Relaxed structures from a DFT study of N on O's site in amorphous In-Ga-Zn oxide (In:Ga:Zn = 3:1:2)

They can include metastable forms and reference structures, such as a clean host or a free molecule. Learned potentials proposed many of the starting structures, and made any amorphous part.

A periodic cell (Ga12In36NO95Zn24, net moment 1 μB), relaxed in r2SCAN:
168
Lattice="12.9662 0 0 0 12.9662 0 0 0 12.9662" pbc="T T T"
Ga 0.72 0.319 0.019
Zn 4.55 7.126 0.017
O 6.751 8.686 0.046
Ga 8.744 12.11 0.37
In 10.674 2.149 0.592
In 12.175 5.266 0.734
O 1.17 4.619 0.83
Zn 3.98 0.113 0.869
Zn 7.396 1.911 0.858
O 12.576 12.122 0.929
O 8.881 3.149 1.095
Zn 8.044 4.899 1.135
O 6.286 5.879 1.075
O 4.95 11.259 1.081
O 2.128 0.282 1.182
In 10.903 9.071 1.214
O 7.56 0.052 1.503
Zn 4.957 4.458 1.536
In 0.731 10.505 1.532
O 9.686 10.976 1.493
In 3.537 9.761 1.725
O 4.539 7.978 1.81
O 6.114 2.934 1.888
O 11.707 7.085 1.915
In 6.771 7.895 1.937
O 1.558 8.476 1.861
O 8.914 8.274 2.115
N 11.524 3.78 2.244
O 10.466 1.13 2.454
Ga 1.832 4.283 2.506
In 11.292 12.188 2.628
O 3.519 5.047 2.693
In 6.032 12.017 2.733
O 4.349 0.596 2.85
Zn 0.474 7.303 2.947
O 11.935 10.095 2.865
Zn 9.749 3.621 2.998
O 8.614 5.327 2.965
O 6.833 9.941 2.958
O 2.292 10.933 2.982
In 2.107 0.57 3.221
O 1.524 2.609 3.173
In 10.034 6.883 3.213
Zn 12.486 2.257 3.314
O 0.733 5.446 3.474
In 8.885 10.041 3.521
Zn 8.832 0.848 3.598
O 12.939 0.204 3.743
In 5.54 2.115 3.704
In 4.002 6.809 3.655
O 6.175 7.125 3.848
O 6.897 0.515 4.134
O 9.617 11.962 4.122
In 7.099 5.235 4.372
Zn 1.96 9.6 4.431
O 8.94 2.665 4.452
O 5.542 3.95 4.624
O 9.984 8.547 4.594
O 3.801 8.727 4.632
O 5.162 11.257 4.64
O 11 5.84 4.682
O 0.566 8.25 4.714
Ga 12.587 4.902 4.838
In 5.968 9.214 4.793
Zn 11.792 9.3 4.797
O 12.192 3.133 5.073
O 2.346 0.425 5.325
O 3.588 6.192 5.631
O 7.707 10.407 5.579
In 0.093 12.488 5.77
O 1.585 10.872 5.901
In 3.53 11.705 5.853
In 6.67 12.264 5.865
In 10.331 2.789 5.967
O 8.09 5.877 5.991
O 11.718 10.813 6.048
In 9.917 11.908 6.245
O 11.173 0.654 6.278
In 4.186 4.346 6.329
O 0.377 5.594 6.349
In 10.123 6.661 6.407
Ga 0.502 7.396 6.421
O 4.34 2.282 6.529
O 6.131 8.141 6.611
O 8.27 0.14 6.817
In 3.982 7.946 6.812
O 11.779 8.019 6.844
In 2.292 1.738 6.967
O 10.404 4.681 7.125
O 5.052 12.598 7.133
Ga 7.008 6.578 7.307
Zn 7.992 9.452 7.265
O 3.79 10.118 7.331
O 2.189 3.736 7.543
O 5.611 5.24 7.521
O 1.877 8.07 7.454
O 0.556 0.645 7.56
O 8.874 7.779 7.621
Zn 1.808 10.051 7.771
O 9.921 2.263 7.994
Zn 0.468 4.63 8.035
O 9.618 10.606 7.964
Zn 11.766 1.419 8.11
In 11.538 9.716 8.077
Ga 8.534 1.101 8.334
In 5.093 1.484 8.372
O 0.272 10.811 8.627
O 6.785 10.204 8.739
O 7.115 2.168 8.778
Ga 10.38 4.067 8.836
In 4.885 11.132 8.845
O 2.858 1.07 8.931
O 4.339 7.6 8.864
O 12.165 3.399 8.986
O 0.473 6.209 9.177
O 7.103 6.604 9.172
Zn 2.684 3.341 9.436
In 0.972 12.598 9.421
In 2.337 7.142 9.469
Zn 9.08 7.304 9.499
In 5.197 5.407 9.581
O 4.606 3.056 9.702
O 8.864 0.024 9.776
O 10.458 5.877 9.837
O 11.505 8.484 9.782
O 2.902 11.365 9.782
O 5.42 12.9 9.802
In 8.557 10.789 9.92
O 11.904 0.78 10.025
O 3.131 5.296 10.027
In 6.094 8.395 9.96
Ga 12.078 6.791 10.245
O 9.322 3.525 10.289
Ga 7.609 2.985 10.371
O 8.188 8.756 10.475
O 1.82 8.741 10.65
Zn 3.417 0.224 10.708
O 10.464 11.117 10.804
Ga 10.44 12.937 10.823
O 4.89 9.956 10.942
In 12.572 2.73 10.985
O 1.561 3.242 10.978
O 6.501 4.324 10.972
Ga 2.994 10.076 11.121
O 5.417 6.874 11.29
O 1.511 0.037 11.364
Zn 6.506 0.077 11.352
Zn 11.446 9.59 11.367
Zn 9.814 4.982 11.536
In 5.059 2.76 11.735
O 7.077 1.885 11.819
Zn 6.855 5.908 12.031
O 12.768 6.503 11.973
O 7.562 11.512 11.957
In 2.303 4.856 12.056
O 4.605 0.746 12.177
O 11.261 3.93 12.262
Zn 8.474 8.198 12.366
O 10.284 8.415 12.391
O 9.821 0.456 12.51
O 2.755 6.803 12.537
O 8.669 6.04 12.591
In 1.175 8.073 12.639
Zn 6.003 10.391 12.571
O 12.555 1.723 12.808
O 4.032 4.029 12.876
O 12.65 9.502 12.923
O 2.5 10.143 12.902

A periodic cell (Ga12In36NO95Zn24, net moment 1 μB), relaxed in HSE06:
168
Lattice="12.9662 0 0 0 12.9662 0 0 0 12.9662" pbc="T T T"
Ga 0.732 0.321 0.023
Zn 4.539 7.152 0.008
O 6.742 8.682 0.06
Ga 8.74 12.111 0.377
In 10.673 2.136 0.586
In 12.175 5.263 0.726
Zn 7.402 1.914 0.844
O 1.169 4.636 0.841
Zn 3.979 0.116 0.879
O 12.615 12.113 0.944
O 8.894 3.144 1.096
Zn 8.069 4.916 1.142
O 6.291 5.875 1.079
O 4.952 11.258 1.096
O 2.133 0.336 1.197
In 10.907 9.067 1.219
O 7.556 0.053 1.505
Zn 4.953 4.457 1.534
In 0.732 10.475 1.527
O 9.687 10.984 1.503
In 3.536 9.758 1.708
O 4.535 7.986 1.819
O 1.542 8.457 1.837
O 6.117 2.933 1.879
O 11.682 7.079 1.915
In 6.763 7.9 1.941
O 8.898 8.267 2.115
N 11.518 3.804 2.233
O 10.508 1.122 2.445
Ga 1.824 4.306 2.519
In 11.318 12.183 2.623
O 3.52 5.054 2.706
In 6.026 12.015 2.74
O 11.938 10.097 2.847
O 4.359 0.609 2.862
Zn 0.452 7.313 2.947
Zn 9.738 3.615 2.996
O 8.618 5.331 2.981
O 6.835 9.946 2.972
O 2.293 10.895 2.955
In 2.111 0.617 3.23
O 1.512 2.632 3.18
In 10.024 6.9 3.221
Zn 12.478 2.26 3.318
O 0.728 5.46 3.489
In 8.883 10.053 3.501
Zn 8.861 0.827 3.605
In 5.583 2.107 3.681
In 4.017 6.806 3.664
O 12.958 0.196 3.759
O 6.175 7.123 3.838
O 6.902 0.5 4.133
O 9.637 11.951 4.129
In 7.098 5.253 4.372
Zn 1.974 9.602 4.433
O 8.97 2.633 4.455
O 5.59 3.918 4.636
O 9.983 8.583 4.561
O 3.809 8.706 4.647
O 5.159 11.26 4.641
O 10.998 5.884 4.692
O 0.559 8.265 4.717
Ga 12.571 4.919 4.84
In 5.963 9.225 4.795
Zn 11.786 9.318 4.796
O 12.158 3.157 5.059
O 2.374 0.447 5.326
O 3.634 6.171 5.636
O 7.686 10.403 5.58
In 0.103 12.491 5.774
O 1.613 10.897 5.889
In 3.546 11.729 5.859
In 6.681 12.258 5.86
In 10.332 2.774 5.975
O 8.08 5.882 5.991
O 11.735 10.826 6.054
In 9.938 11.912 6.248
O 11.18 0.655 6.288
In 4.231 4.336 6.328
O 0.355 5.607 6.352
In 10.123 6.644 6.428
Ga 0.488 7.406 6.416
O 4.326 2.297 6.571
O 6.119 8.133 6.593
O 8.28 0.117 6.816
In 3.983 7.943 6.808
O 11.769 8.026 6.85
In 2.288 1.738 6.984
O 10.387 4.669 7.124
O 5.074 12.596 7.126
Ga 7 6.586 7.301
Zn 8.005 9.459 7.262
O 3.802 10.128 7.325
O 1.878 8.065 7.44
O 5.621 5.232 7.541
O 0.557 0.635 7.556
O 2.158 3.719 7.561
O 8.873 7.772 7.61
Zn 1.818 10.051 7.747
O 9.909 2.254 7.988
Zn 0.452 4.634 8.037
O 9.635 10.603 7.957
Zn 11.766 1.41 8.125
In 11.551 9.72 8.083
Ga 8.526 1.091 8.327
In 5.077 1.464 8.381
O 0.286 10.812 8.619
O 6.788 10.202 8.746
O 7.101 2.143 8.772
Ga 10.369 4.058 8.832
In 4.888 11.126 8.841
O 2.849 1.006 8.91
O 4.333 7.597 8.853
O 12.145 3.399 9
O 0.48 6.209 9.19
O 7.09 6.631 9.161
Zn 2.681 3.376 9.44
In 1.001 12.588 9.411
In 2.336 7.135 9.456
Zn 9.065 7.305 9.491
In 5.192 5.446 9.579
O 4.575 3.006 9.716
O 8.861 0.014 9.766
O 10.459 5.885 9.832
O 11.53 8.493 9.783
O 2.913 11.342 9.794
O 5.416 12.882 9.799
In 8.563 10.784 9.916
O 11.893 0.786 10.035
O 3.148 5.308 10.039
In 6.098 8.403 9.96
Ga 12.077 6.794 10.243
Ga 7.576 2.996 10.344
O 9.281 3.548 10.262
O 8.185 8.762 10.476
Zn 3.42 0.207 10.709
O 1.845 8.709 10.661
O 10.456 11.121 10.792
Ga 10.431 12.936 10.819
O 6.462 4.327 10.938
O 4.899 9.943 10.942
In 12.569 2.723 10.989
O 1.537 3.281 10.972
Ga 3.006 10.052 11.119
Zn 6.509 0.087 11.344
O 5.421 6.893 11.287
O 1.504 0.038 11.357
Zn 11.438 9.594 11.371
Zn 9.817 4.974 11.521
In 5.042 2.748 11.726
O 7.06 1.906 11.804
Zn 6.822 5.878 12.044
O 12.741 6.513 11.982
O 7.561 11.521 11.964
In 2.313 4.848 12.075
O 4.604 0.742 12.179
O 11.258 3.918 12.263
Zn 8.463 8.182 12.365
O 10.265 8.454 12.408
O 9.815 0.451 12.507
O 8.651 6.026 12.566
O 2.746 6.787 12.555
In 1.169 8.057 12.635
Zn 6.012 10.391 12.575
O 12.546 1.708 12.801
O 4.032 4.009 12.876
O 12.652 9.488 12.923
O 2.512 10.134 12.896

A periodic cell (Ga12In36NO95Zn24, charge -1), relaxed in r2SCAN:
168
Lattice="12.9662 0 0 0 12.9662 0 0 0 12.9662" pbc="T T T"
Ga 0.714 0.316 0.004
Zn 4.552 7.112 0.025
O 6.758 8.693 0.049
Ga 8.756 12.145 0.381
In 10.719 2.207 0.683
In 12.178 5.154 0.808
Zn 3.971 0.102 0.868
Zn 7.402 1.897 0.851
O 1.206 4.591 0.861
O 8.822 3.167 1.02
O 12.586 12.132 0.958
Zn 8.062 4.91 1.118
O 6.299 5.884 1.069
O 4.926 11.239 1.072
O 2.123 0.349 1.171
In 10.89 9.063 1.222
O 7.425 0.01 1.391
Zn 4.98 4.451 1.514
In 0.715 10.502 1.545
O 9.656 10.957 1.494
In 3.521 9.751 1.717
O 4.544 7.979 1.814
O 6.055 2.883 1.863
O 11.718 7.069 1.92
In 6.777 7.893 1.937
O 1.56 8.485 1.871
O 8.922 8.26 2.131
N 11.533 3.612 2.19
O 10.201 0.96 2.35
Ga 1.887 4.307 2.534
In 11.263 12.198 2.634
O 3.573 5.061 2.689
In 6.023 11.999 2.717
O 4.334 0.561 2.86
O 11.918 10.102 2.876
Zn 9.792 3.612 2.984
O 8.632 5.317 2.96
Zn 0.472 7.308 2.953
O 6.831 9.929 2.962
O 2.285 10.946 2.979
In 2.1 0.574 3.215
In 10.053 6.864 3.216
Zn 12.596 2.386 3.34
O 1.641 2.647 3.261
O 0.826 5.484 3.523
In 8.884 10.026 3.531
O 12.916 0.269 3.732
Zn 8.809 0.859 3.672
In 5.51 2.1 3.691
In 4.016 6.813 3.662
O 6.187 7.114 3.849
O 6.892 0.508 4.123
O 9.605 11.92 4.171
In 7.12 5.21 4.365
Zn 1.961 9.611 4.433
O 8.955 2.7 4.472
O 5.562 3.927 4.634
O 9.986 8.524 4.612
O 3.797 8.726 4.633
O 5.159 11.252 4.633
O 11.028 5.838 4.691
O 0.559 8.272 4.718
Ga 12.625 4.915 4.834
In 5.965 9.205 4.797
Zn 11.782 9.315 4.81
O 12.285 3.147 5.175
O 2.338 0.426 5.322
O 3.602 6.191 5.636
O 7.681 10.381 5.59
In 3.531 11.715 5.846
In 0.089 12.51 5.752
O 1.588 10.883 5.902
In 6.673 12.251 5.856
In 10.37 2.837 5.958
O 8.091 5.882 5.985
O 11.736 10.823 6.064
O 11.168 0.663 6.269
In 4.195 4.341 6.326
In 9.929 11.908 6.27
O 0.388 5.626 6.357
In 10.127 6.685 6.396
Ga 0.5 7.423 6.425
O 4.331 2.276 6.528
O 6.121 8.129 6.615
O 8.266 0.132 6.814
In 3.978 7.946 6.818
O 11.778 8.04 6.856
In 2.278 1.75 6.96
O 10.402 4.715 7.13
O 5.056 12.597 7.126
Ga 7.009 6.574 7.305
Zn 7.989 9.45 7.28
O 3.803 10.118 7.313
O 0.552 0.653 7.546
O 2.193 3.746 7.545
O 5.615 5.231 7.527
O 1.875 8.087 7.464
O 8.866 7.775 7.624
Zn 1.823 10.073 7.781
O 9.914 2.285 7.973
Zn 0.46 4.641 8.023
O 9.619 10.596 7.97
Zn 11.758 1.432 8.09
In 11.547 9.723 8.107
Ga 8.538 1.115 8.319
In 5.088 1.478 8.37
O 0.28 10.816 8.636
O 6.786 10.206 8.746
O 7.109 2.168 8.761
Ga 10.375 4.086 8.834
In 4.887 11.127 8.84
O 2.845 1.059 8.925
O 4.334 7.603 8.87
O 12.16 3.405 8.959
O 0.472 6.199 9.199
O 7.096 6.608 9.172
Zn 2.679 3.351 9.436
In 0.955 12.616 9.417
In 2.328 7.145 9.472
Zn 9.075 7.293 9.502
In 5.192 5.41 9.583
O 4.596 3.048 9.696
O 8.887 0.036 9.755
O 10.461 5.892 9.838
O 11.547 8.485 9.806
O 2.903 11.339 9.754
O 5.413 12.895 9.802
In 8.564 10.804 9.935
O 11.913 0.775 9.987
O 3.129 5.302 10.031
In 6.095 8.399 9.968
O 9.304 3.546 10.271
Ga 12.085 6.781 10.286
Ga 7.601 2.981 10.361
O 8.194 8.759 10.466
Zn 3.414 0.205 10.696
O 1.819 8.733 10.666
O 10.497 11.134 10.771
Ga 10.45 12.96 10.833
In 12.56 2.743 10.96
O 1.563 3.235 10.979
O 6.492 4.324 10.959
O 4.888 9.957 10.95
Ga 2.987 10.077 11.123
O 5.417 6.878 11.294
Zn 6.497 0.062 11.366
Zn 11.452 9.609 11.377
O 1.525 12.935 11.367
Zn 9.822 4.98 11.546
In 5.05 2.749 11.732
O 7.052 1.877 11.788
O 7.584 11.501 11.928
Zn 6.854 5.896 12.022
O 12.786 6.479 12.007
In 2.285 4.86 12.06
O 4.589 0.734 12.172
O 11.301 3.964 12.194
Zn 8.474 8.196 12.355
O 10.281 8.437 12.388
O 9.822 0.478 12.504
O 8.668 6.067 12.566
O 2.753 6.801 12.562
Zn 6.019 10.401 12.572
O 12.516 1.665 12.72
In 1.16 8.059 12.651
O 4.047 4.061 12.846
O 12.643 9.499 12.941
O 2.484 10.15 12.901

A periodic cell (Ga12In36NO95Zn24, charge -1), relaxed in HSE06:
168
Lattice="12.9662 0 0 0 12.9662 0 0 0 12.9662" pbc="T T T"
Ga 0.726 0.317 0.009
Zn 4.545 7.134 0.02
O 6.753 8.689 0.065
Ga 8.756 12.149 0.39
In 10.726 2.203 0.69
Zn 7.405 1.902 0.832
In 12.175 5.14 0.804
Zn 3.97 0.105 0.876
O 1.205 4.612 0.872
O 8.829 3.166 1.025
O 12.623 12.12 0.969
Zn 8.082 4.923 1.125
O 6.3 5.881 1.072
O 4.928 11.237 1.086
O 2.127 0.389 1.187
In 10.894 9.056 1.224
O 7.42 0.01 1.393
Zn 4.973 4.451 1.512
In 0.718 10.473 1.538
O 9.655 10.959 1.502
In 3.52 9.747 1.699
O 4.542 7.988 1.824
O 1.546 8.466 1.848
O 6.059 2.886 1.852
O 11.693 7.058 1.921
In 6.771 7.899 1.942
O 8.908 8.254 2.129
N 11.528 3.614 2.174
O 10.225 0.935 2.337
Ga 1.88 4.333 2.547
In 11.29 12.191 2.626
O 3.573 5.071 2.704
In 6.017 11.998 2.721
O 4.345 0.577 2.87
O 11.92 10.101 2.857
Zn 9.786 3.609 2.976
O 8.635 5.324 2.974
Zn 0.45 7.316 2.951
O 6.834 9.933 2.978
O 2.288 10.904 2.955
In 2.104 0.621 3.225
In 10.042 6.882 3.225
Zn 12.595 2.408 3.341
O 1.634 2.672 3.264
O 0.811 5.495 3.535
In 8.885 10.038 3.508
O 12.935 0.26 3.746
Zn 8.841 0.837 3.677
In 5.558 2.093 3.665
In 4.036 6.812 3.672
O 6.19 7.111 3.841
O 6.9 0.494 4.12
O 9.623 11.907 4.179
In 7.121 5.228 4.367
Zn 1.974 9.612 4.436
O 8.989 2.67 4.469
O 5.609 3.898 4.64
O 9.983 8.559 4.581
O 3.808 8.707 4.649
O 5.157 11.258 4.634
O 11.023 5.879 4.701
O 0.553 8.285 4.72
Ga 12.606 4.933 4.84
In 5.962 9.218 4.802
Zn 11.776 9.332 4.808
O 12.254 3.17 5.165
O 2.364 0.448 5.323
O 3.644 6.17 5.641
O 7.661 10.382 5.596
In 0.098 12.515 5.755
O 1.614 10.907 5.891
In 3.546 11.737 5.851
In 6.683 12.249 5.851
In 10.368 2.819 5.967
O 8.081 5.887 5.987
O 11.752 10.836 6.068
O 11.174 0.661 6.28
In 4.241 4.331 6.323
In 9.948 11.91 6.271
O 0.367 5.639 6.362
In 10.127 6.669 6.417
Ga 0.487 7.433 6.42
O 4.318 2.292 6.569
O 6.108 8.122 6.598
O 8.276 0.111 6.814
In 3.979 7.943 6.814
O 11.768 8.047 6.86
In 2.277 1.748 6.979
O 10.385 4.701 7.128
O 5.077 12.596 7.118
Ga 6.999 6.585 7.3
Zn 8.005 9.463 7.282
O 3.812 10.128 7.309
O 1.877 8.083 7.449
O 0.553 0.644 7.543
O 5.623 5.227 7.545
O 2.161 3.728 7.562
O 8.866 7.772 7.613
Zn 1.831 10.073 7.758
O 9.903 2.276 7.969
Zn 0.445 4.643 8.025
O 9.638 10.596 7.968
Zn 11.756 1.421 8.105
In 11.559 9.726 8.113
Ga 8.53 1.104 8.314
In 5.072 1.459 8.38
O 0.291 10.817 8.628
O 7.094 2.144 8.755
Ga 10.365 4.077 8.83
O 6.788 10.205 8.755
In 4.889 11.122 8.835
O 2.838 0.994 8.903
O 4.328 7.602 8.859
O 12.14 3.402 8.975
O 0.478 6.2 9.207
O 7.084 6.637 9.162
Zn 2.677 3.39 9.441
In 0.974 12.606 9.41
In 2.326 7.139 9.457
Zn 9.064 7.299 9.493
In 5.186 5.453 9.582
O 8.887 0.027 9.746
O 4.565 3.001 9.709
O 10.461 5.9 9.832
O 11.568 8.491 9.806
O 2.914 11.314 9.768
O 5.409 12.877 9.797
In 8.568 10.802 9.938
O 11.907 0.774 9.996
O 3.145 5.318 10.045
In 6.099 8.41 9.968
O 9.262 3.57 10.244
Ga 7.567 2.994 10.335
Ga 12.086 6.782 10.283
O 8.192 8.765 10.469
Zn 3.416 0.186 10.695
O 1.843 8.7 10.679
O 10.488 11.136 10.768
Ga 10.443 12.958 10.833
O 6.452 4.33 10.925
In 12.557 2.736 10.967
O 1.539 3.276 10.972
O 4.898 9.944 10.952
Ga 3.001 10.051 11.123
O 5.42 6.899 11.292
Zn 6.5 0.073 11.356
Zn 11.443 9.609 11.38
O 1.518 12.943 11.36
Zn 9.822 4.974 11.529
In 5.03 2.739 11.722
O 7.033 1.899 11.772
O 7.583 11.511 11.932
Zn 6.822 5.87 12.035
O 12.764 6.485 12.013
In 2.294 4.854 12.078
O 4.585 0.732 12.172
O 11.297 3.956 12.188
Zn 8.465 8.177 12.355
O 10.264 8.466 12.402
O 9.816 0.476 12.502
O 8.649 6.052 12.544
O 2.747 6.785 12.587
In 1.153 8.039 12.648
Zn 6.031 10.4 12.578
O 12.511 1.653 12.716
O 4.043 4.039 12.848
O 12.645 9.483 12.941
O 2.495 10.143 12.895
